Relaxed structures: amorphous Hf70Al18Sc12 oxide

A learned potential made each cell by melting and quenching, and DFT then relaxed it at 0 K.

A cell of the glass, with its volume free (Al6Hf24O63Sc4), relaxed in r2SCAN+rVV10:
97
Lattice="10.4469 0 0 0 10.4469 0 0 0 10.4469" pbc="T T T"
O 6.462 2.062 0.325
O 1.719 8.987 0.347
O 9.631 10.248 0.28
O 3.589 4.376 0.473
Hf 2.905 0.233 0.554
O 3.905 1.957 0.71
Al 2.264 7.313 0.681
Hf 5.433 8.697 0.716
O 1.128 3.512 0.925
Hf 10.44 1.632 1.123
Hf 7.673 3.578 1.244
Hf 10.167 8.48 1.287
Hf 4.924 5.664 1.381
O 6.396 7.093 1.436
O 3.823 7.357 1.39
O 8.649 5.435 1.456
O 6.873 10.133 1.513
O 0.912 6.707 1.563
O 4.233 9.967 1.879
Sc 5.489 1.216 2.042
O 1.706 1.139 2.209
Hf 0.047 5.028 2.154
O 9.46 3.126 2.29
Sc 2.881 3.392 2.304
O 8.509 8.301 2.264
O 6.539 4.851 2.537
O 6.982 2.481 2.817
O 9.519 0.631 2.921
Hf 7.678 6.58 3.041
O 4.141 4.888 3.077
O 0.696 8.838 3.066
O 4.313 2.352 3.337
O 1.455 4.426 3.484
Hf 7.651 9.78 3.516
O 9.737 6.318 3.716
O 5.895 0.257 3.799
Hf 0.961 0.242 3.93
O 6.474 8.088 3.884
Hf 5.608 3.707 4.031
Sc 8.98 2.336 4.246
Al 0.003 7.877 4.48
Al 4.481 10.328 4.698
O 8.806 8.61 4.839
O 2.756 0.25 4.913
O 4.103 8.583 4.87
O 6.909 5.825 4.952
O 9.748 3.985 5.147
O 0.347 1.641 5.228
O 7.341 3.231 5.152
O 8.013 0.719 5.28
O 1.464 7.065 5.25
Hf 1.028 5.023 5.436
O 0.557 9.401 5.505
Hf 5.629 7.429 5.654
O 2.357 3.478 5.885
O 5.081 3.284 6.025
Hf 2.415 8.825 6.104
O 5.172 0.394 6.244
Hf 8.18 4.833 6.305
O 4.206 5.959 6.316
Hf 6.58 1.884 6.585
O 9.868 5.914 6.637
Hf 8.64 9.669 6.631
O 6.796 8.678 6.734
Hf 1.543 1.838 6.891
Al 3.754 4.115 6.887
O 4.29 8.365 7.305
O 1.942 5.351 7.528
O 2.088 10.432 7.534
O 8.055 3.119 7.565
O 7.244 5.89 7.723
O 9.792 8.528 7.707
O 9.977 0.717 7.824
O 7.465 0.438 7.918
O 1.841 7.994 7.965
O 0.478 3.057 8.071
Hf 5.484 9.897 8.067
Hf 3.538 6.693 8.175
O 3.031 2.932 8.344
Hf 0.24 6.636 8.329
O 5.413 1.635 8.369
Al 9.367 2.333 8.433
O 4.699 4.721 8.389
Hf 0.614 9.685 8.897
Al 6.139 5.666 8.98
Hf 1.679 4.178 9.469
O 10.354 5.076 9.5
O 5.068 6.939 9.59
O 6.664 9.216 9.61
Hf 4.834 2.989 9.675
O 2.254 6.244 9.748
O 4.171 9.774 9.705
O 10.2 7.828 9.882
O 1.269 1.039 10.002
Sc 7.672 0.396 10.18
O 8.971 2.315 10.192
O 6.278 4.564 10.369

A cell of the glass, with its volume free (Al6Hf24O63Sc4), relaxed in r2SCAN+rVV10:
97
Lattice="10.4603 0 0 0 10.4603 0 0 0 10.4603" pbc="T T T"
O 3.563 1.513 0.263
Hf 1.651 2.521 0.408
Hf 5.556 1.99 0.486
O 6.443 7.958 0.478
O 3.986 9.329 0.47
O 8.996 9.476 0.507
O 6.596 0.195 0.755
O 10.024 1.735 0.784
O 2.832 6.673 0.859
O 10.207 7.054 0.93
O 1.326 10.378 1.024
O 7.852 5.287 1.291
O 5.233 5.759 1.514
Hf 4.433 7.777 1.482
Sc 3.273 4.845 1.747
O 7.169 2.71 1.828
O 1.023 4.932 1.777
O 4.701 3.274 1.951
Hf 7.513 9.195 1.986
Hf 8.971 2.041 2.431
O 2.285 2.775 2.37
Hf 9.471 5.892 2.409
Hf 6.358 4.416 2.629
O 9.678 3.835 3.044
O 8.321 7.628 2.962
O 5.798 8.535 2.952
Hf 1.292 10.077 2.981
O 8.175 0.267 3.065
O 3.32 8.174 3.274
O 5.545 0.852 3.513
O 2.998 0.341 3.648
O 0.233 1.209 3.609
Hf 4.008 2.222 3.605
O 2.895 5.108 3.731
Sc 1.257 3.888 3.769
O 7.698 5.317 3.868
O 0.373 8.67 3.916
O 0.017 5.813 4.235
O 5.557 3.435 4.323
O 5.332 6.203 4.312
Hf 4.563 9.639 4.291
O 8.48 2.403 4.593
Hf 6.96 7.409 4.609
Hf 3.27 6.728 4.829
Hf 7.147 0.866 4.926
O 2.732 2.758 5.026
O 6.601 9.376 5.13
Hf 9.028 4.44 5.153
Al 0.005 7.486 5.156
Al 10.059 1.509 5.255
O 8.737 6.98 5.511
O 0.204 3.165 5.64
O 8.926 0.26 5.828
Sc 5.589 4.767 5.832
O 4.228 8.325 5.769
O 4.333 0.647 5.884
O 1.623 7.139 5.87
O 7.448 4.336 6.397
O 0.809 0.691 6.52
Hf 2.609 1.603 6.67
O 6.623 1.613 6.685
O 3.976 5.884 6.655
O 6.557 6.938 6.702
O 9.927 5.237 6.917
O 10.128 8.42 6.87
Al 9.861 10.133 7.173
O 5.086 3.621 7.442
Al 5.308 0.685 7.502
Hf 8.555 6.656 7.542
Hf 4.827 7.725 7.609
O 2.272 3.306 7.686
Sc 1.372 7.66 7.84
Hf 0.215 3.678 7.869
O 9.008 2.705 8
O 5.856 9.471 8.041
Hf 7.069 3.199 8.13
O 3.672 0.825 8.229
O 3.102 8.619 8.324
Hf 3.702 4.676 8.486
O 2.125 5.93 8.569
O 9.069 0.108 8.718
O 7.726 5.23 8.762
O 10.278 6.719 8.96
O 8.13 7.997 9.031
O 6.276 1.362 9.055
O 4.944 6.298 9.104
O 1.208 1.24 9.321
O 0.685 9.124 9.399
Hf 7.273 9.886 9.461
Hf 2.709 10.174 9.708
O 0.431 3.968 9.826
O 5.985 3.783 9.977
Al 9.724 8.079 10.005
Al 10.329 0.246 10.185
O 2.899 4.132 10.334
Hf 6.622 5.921 10.271
Hf 1.153 5.817 10.399

A cell of the glass, with its volume free (Al6Hf24O63Sc4), relaxed in r2SCAN+rVV10:
97
Lattice="10.4473 0 0 0 10.4473 0 0 0 10.4473" pbc="T T T"
O 5.472 9.592 0.144
O 9.201 7.339 0.205
O 2.637 9.504 0.153
O 10.216 9.673 0.191
Sc 0.268 3.229 0.294
O 1.817 4.466 0.307
O 4.687 4.516 0.334
Al 4.066 0.213 0.361
O 4.739 1.96 0.713
O 2.031 1.752 0.795
O 7.543 4.211 0.879
O 2.636 6.729 0.967
O 9.198 2.133 1.256
O 9.935 4.797 1.384
Sc 4.553 6.206 1.544
O 7.964 10.198 1.589
Hf 9.324 8.552 1.854
Hf 1.288 5.571 2.034
Hf 6.142 9.391 2.084
O 4.077 0.044 2.172
O 7.492 7.788 2.404
O 0.17 7.243 2.524
O 4.859 7.907 2.51
Hf 8.447 3.461 2.644
O 2.15 3.729 2.724
O 5.922 5.245 2.715
Hf 2.776 1.685 2.823
Al 7.029 6.41 3.415
O 2.438 7.401 3.479
O 6.813 2.69 3.585
O 8.367 5.299 3.634
O 2.013 10.425 3.591
Hf 3.549 8.972 3.744
O 4.401 2.455 3.778
Al 5.376 3.984 3.86
O 5.683 9.933 3.942
O 9.704 9.043 3.972
O 9.721 3.1 4.068
O 3.877 5.11 4.126
O 0.794 5.44 4.133
Hf 0.754 7.598 4.561
Hf 5.811 1.228 4.816
O 1.976 2.112 4.774
Hf 2.209 4.101 4.818
O 6.487 6.884 5.005
Hf 9.571 4.728 5.191
Al 9.09 9.96 5.328
Al 1.624 0.429 5.375
O 7.602 0.432 5.462
O 4.23 7.997 5.472
O 5.802 4.323 5.56
O 1.851 9.052 5.621
O 10.317 0.697 5.739
O 9.69 6.77 5.72
O 3.887 0.535 5.763
Hf 4.432 6.012 5.886
O 2.277 6.036 6.207
O 0.562 3.859 6.465
O 3.425 3.867 6.469
Hf 7.767 6.945 6.52
O 8.175 4.982 6.603
O 8.618 8.868 6.73
O 5.796 1.774 6.827
Sc 3.699 9.237 6.852
O 8.388 2.361 7.129
Sc 6.783 3.65 7.168
O 1.821 0.927 7.283
Hf 10.304 2.008 7.35
Hf 3.666 2.082 7.306
O 5.845 9.503 7.417
Hf 7.39 0.386 7.551
O 5.65 6.379 7.56
Hf 1.586 5.072 7.931
O 9.382 0.196 8.22
O 2.098 3.117 8.545
O 8.034 7.014 8.549
O 1.163 9.024 8.518
O 3.943 8.313 8.589
O 4.821 3.338 8.665
O 3.296 5.752 8.807
O 0.717 6.675 8.812
Hf 9.585 8.491 8.834
O 6.856 4.622 9.037
O 9.915 4.302 9.119
Al 5.094 5.434 9.096
Hf 6.009 8.312 9.066
O 3.558 0.964 9.153
O 7.73 9.44 9.346
Hf 1.566 0.304 9.417
O 7.191 1.596 9.395
O 0.045 1.719 9.456
Hf 2.393 7.635 9.629
Hf 8.604 5.453 10.019
Hf 3.245 3.171 10.217
Hf 6.226 3.089 10.338
O 5.561 6.77 10.286
Hf 8.782 0.681 10.358

A cell of the glass, with its volume free (Al6Hf24O63Sc4), relaxed in r2SCAN+rVV10:
97
Lattice="10.438 0 0 0 10.438 0 0 0 10.438" pbc="T T T"
O 0.202 4.675 0.054
O 2.931 4.372 0.437
Hf 6.419 4.575 0.423
O 2.793 6.871 0.45
Hf 4.739 7.588 0.392
Al 2.778 2.642 0.571
O 8.991 7.811 0.564
O 9.751 0.33 0.655
O 6.459 0.482 0.769
Hf 10.22 2.358 0.88
O 8.441 3.538 0.946
Hf 9.361 5.755 1.277
O 4.195 9.418 1.32
O 3.72 1.493 1.61
Al 3.133 5.599 1.628
O 6.28 7.879 1.629
O 1.391 9.664 1.608
O 6.006 3.14 1.739
O 4.864 5.787 1.788
O 7.422 5.599 1.871
Hf 9.845 9.079 1.92
O 1.5 2.98 1.994
O 0.223 7.037 2.164
Hf 6.206 9.706 2.455
O 9.527 1.909 2.769
Al 5.12 1.965 2.79
Hf 2.837 10.371 2.828
Hf 7.852 3.212 2.888
O 8.155 9.438 2.988
O 9.442 4.724 3.1
O 2.269 5.49 3.135
Hf 6.205 6.412 3.366
O 4.723 0.278 3.529
O 6.8 1.524 3.517
O 4.284 3.205 3.746
O 2.863 8.573 3.679
Hf 2.29 3.544 3.794
Hf 1.309 7.212 3.924
O 10.405 8.788 3.947
O 1.877 1.346 4.017
O 5.892 8.302 4.053
O 6.798 4.471 4.205
Hf 10.37 1.738 4.616
O 8.015 6.743 4.551
O 4.723 5.881 4.692
Hf 8.523 8.681 4.93
O 8.61 2.892 4.961
O 0.671 3.624 5.039
Al 5.238 4.055 5.061
Hf 9.127 5.048 5.076
Sc 4.256 8.338 5.192
O 9.218 0.264 5.301
O 0.16 6.385 5.38
Hf 7.25 1.401 5.623
O 2.528 7.199 5.675
O 2.973 4.088 5.789
O 7.002 9.788 5.892
O 5.61 2.431 5.997
O 4.301 9.737 6.63
O 0.434 1.753 6.691
Hf 3.677 5.85 6.727
O 9.5 8.535 6.72
Al 1.708 3.058 6.758
O 5.446 4.654 6.808
O 1.436 9.763 6.753
O 5.18 7.288 6.958
O 8.413 4.904 7.055
Sc 1.031 7.759 7.079
O 3.028 1.881 7.239
Hf 9.828 0.102 7.31
Al 2.897 0.105 7.352
O 8.195 1.491 7.36
Hf 6.076 9.175 7.649
Hf 4.765 2.866 7.945
O 0.954 4.172 7.934
O 7.406 7.559 7.88
Hf 6.679 5.726 7.981
O 2.577 6.898 8.138
O 3.48 4.504 8.328
O 5.74 0.851 8.438
O 0.037 6.529 8.601
Hf 9.525 4.302 8.69
O 8.091 9.83 8.691
O 0.163 9.251 8.874
O 6.508 3.59 9.029
Hf 9.028 7.924 9.004
O 2.984 10.22 9.118
Sc 7.637 1.26 9.339
O 9.38 2.419 9.351
Hf 1.959 5.451 9.359
O 5.308 8.901 9.465
O 8.175 5.609 9.674
O 5.564 6.062 9.67
O 4.122 2.313 9.798
Sc 1.265 10.273 10.141
Hf 4.654 0.384 10.215
O 1.439 1.811 10.202

A cell of the glass, with its volume free (Al7Hf24O66Sc5), relaxed in r2SCAN+rVV10:
102
Lattice="10.6866 0 0 0 10.6866 0 0 0 10.6866" pbc="T T T"
O 0.756 2.841 0.054
Hf 9.698 3.929 0.346
O 4.539 0.062 0.36
O 2.039 0.176 0.474
O 3.66 2.539 0.749
O 2.568 5.048 0.897
O 5.377 5.1 0.89
O 3.12 8.13 0.94
O 7.56 0.171 0.988
O 7.808 4.107 1.047
Hf 0.416 1.08 1.095
O 0.518 6.579 1.062
Hf 10.331 8.382 1.137
Al 7.513 2.123 1.198
Hf 6.781 6.434 1.19
O 9.281 2.034 1.843
O 5.717 8.028 1.759
O 8.388 8.069 1.778
Hf 3.474 0.755 1.983
Sc 3.953 4.089 2.066
O 10.64 10.028 2.237
O 10.469 4.16 2.409
Hf 6.97 9.552 2.421
O 6.609 2.411 2.735
O 1.53 1.483 2.786
Hf 3.928 8.347 2.772
Hf 1.004 5.693 2.865
O 7.643 5.928 2.933
O 5.149 10.313 2.944
O 2.712 6.812 3.135
O 2.648 9.868 3.122
O 10.457 7.432 3.221
Al 9.744 2.824 3.415
O 4.091 2.022 3.509
O 2.434 4.273 3.514
Al 8.674 7.247 3.525
O 4.927 4.952 3.599
Hf 6.804 4.223 3.709
O 7.612 0.161 3.809
Hf 0.851 10.436 4.1
O 7.424 8.39 4.172
Hf 5.906 1.213 4.356
O 8.701 3.823 4.423
O 4.742 7.449 4.536
O 10.338 1.556 4.553
Sc 2.538 2.664 4.76
Hf 3.428 5.845 4.789
O 1.098 5.835 4.954
O 9.914 9.454 5.045
O 9.069 6.631 5.14
O 6.034 2.955 5.3
Al 8.215 9.945 5.271
O 1.707 8.913 5.386
O 2.032 0.765 5.534
O 6.766 5.304 5.467
Hf 0.109 7.537 5.73
O 4.777 0.235 5.766
Hf 6.377 7.329 5.915
O 3.53 4.09 5.995
O 7.52 0.753 6.179
O 1.16 3.15 6.232
Al 10.586 1.948 6.3
Hf 8.622 4.912 6.303
Hf 3.052 9.996 6.473
O 2.598 6.694 6.625
O 7.343 8.997 6.562
O 9.314 3.051 6.838
O 4.786 8.559 6.901
Hf 5.37 3.935 6.993
Sc 1.465 4.957 6.994
O 5.104 6 7.097
O 10.31 5.802 7.183
Hf 6.07 10.386 7.332
O 7.753 6.557 7.365
O 10.153 0.723 7.515
Al 3.938 7.162 7.643
O 10.18 8.276 7.579
O 5.888 1.845 7.839
O 7.263 4.011 7.89
Hf 8.056 2.004 8.004
O 1.998 9.909 8.153
O 4.442 10.453 8.54
Hf 0.103 9.835 8.631
O 7.51 0.075 8.816
Hf 9.009 6.89 8.802
O 2.873 1.995 8.876
O 4.679 3.857 9.02
O 1.986 5.207 8.971
O 3.502 7.615 9.222
Hf 4.713 1.566 9.583
O 8.78 2.599 9.798
O 9.853 5.425 9.816
Hf 2.507 3.537 9.993
Sc 6.482 4.255 9.952
O 7.337 6.299 10.003
O 8.978 8.604 10.01
Sc 3.182 9.56 10.021
O 0.928 8.454 10.119
Al 8.334 10.268 10.232
O 10.03 0.109 10.318
Hf 2.148 6.73 10.467
O 6.31 2.336 10.59

A cell of the glass, with its volume free (Al6Hf25O65Sc4), relaxed in r2SCAN+rVV10:
100
Lattice="10.6799 0 0 0 10.6799 0 0 0 10.6799" pbc="T T T"
O 0.201 7.843 0.021
O 3.063 8.106 0.12
Hf 6.853 9.587 0.178
O 10.27 10.492 0.17
O 0.171 5.236 0.587
Al 4.485 0.996 0.996
Hf 7.371 5.548 1.146
O 5.861 6.923 1.091
O 1.623 2.692 1.19
O 5.115 10.031 1.176
Sc 9.756 8.798 1.349
Hf 0.999 0.776 1.404
Al 8.777 2.595 1.433
O 3.566 4.879 1.352
O 3.004 0.49 1.725
O 4.598 2.599 1.687
Hf 3.257 9.149 1.73
O 7.263 1.791 1.845
O 7.899 9.654 1.865
O 8.754 4.235 2.04
O 8.666 6.974 2.029
O 9.854 1.49 2.342
O 1.183 9.56 2.261
Hf 10.364 5.615 2.576
Hf 4.672 6.214 2.608
O 6.125 4.668 2.711
Hf 2.743 3.522 2.752
O 0.848 7.092 3.062
O 3.814 7.949 3.094
Hf 6.016 2.69 3.215
O 0.785 4.106 3.282
Hf 8.129 0.336 3.425
O 1.657 1.668 3.534
O 9.617 8.986 3.469
Al 0.646 8.665 3.742
O 3.268 5.219 3.781
O 6.091 0.733 3.89
Hf 8.045 7.752 4.034
Sc 10.461 2.503 4.12
O 6.167 6.884 4.113
O 4.064 2.683 4.231
O 7.937 2.421 4.254
O 9.258 6.178 4.439
O 9.73 0.569 4.686
O 7.413 9.57 4.762
O 3.851 10.431 5.097
Hf 2.761 1.443 5.229
O 1.125 9.268 5.304
Al 3.021 5.555 5.467
O 9.629 3.901 5.634
Hf 5.805 10.534 5.746
O 0.835 2.113 5.866
O 3.624 7.13 5.892
O 4.573 4.874 6.062
O 1.552 4.992 6.07
Al 8.781 5.641 6.062
Hf 5.689 6.599 6.083
Hf 7.994 2.806 6.226
O 7.874 7.314 6.233
O 6.033 2.081 6.294
Sc 2.962 8.995 6.293
Hf 0.075 0.211 6.352
O 7.197 4.745 6.383
O 5.496 8.65 6.542
Al 4.761 3.32 6.759
O 3.17 2.611 6.869
O 2.044 0.217 7.014
O 9.279 1.488 7.035
Hf 0.419 3.891 7.109
O 7.138 10.507 7.433
O 4.594 0.477 7.646
O 9.415 5.256 7.688
Hf 7.186 8.514 7.954
O 6.129 6.649 8.136
O 0.079 7.73 8.156
O 10.299 10.278 8.241
O 2.723 8.522 8.258
O 7.823 2.739 8.426
O 5.351 3.416 8.408
Hf 2.938 1.288 8.593
Hf 6.164 1.399 8.567
O 0.494 2.334 8.605
Sc 7.183 4.759 8.706
O 0.94 4.973 8.808
Hf 9.368 1.224 9.105
Hf 4.163 7.55 9.26
O 5.644 8.956 9.318
Hf 0.934 9.107 9.323
O 3.98 5.632 9.438
Hf 10.225 6.319 9.419
O 2.764 3.068 9.602
O 8.168 8.549 9.722
O 1.977 0.206 10.005
O 7.482 0.598 9.962
O 4.7 1.451 10.005
O 8.335 5.792 10.031
Hf 0.858 3.586 10.261
Hf 4.406 3.973 10.364
O 9.679 2.612 10.603
O 6.425 4.23 10.576
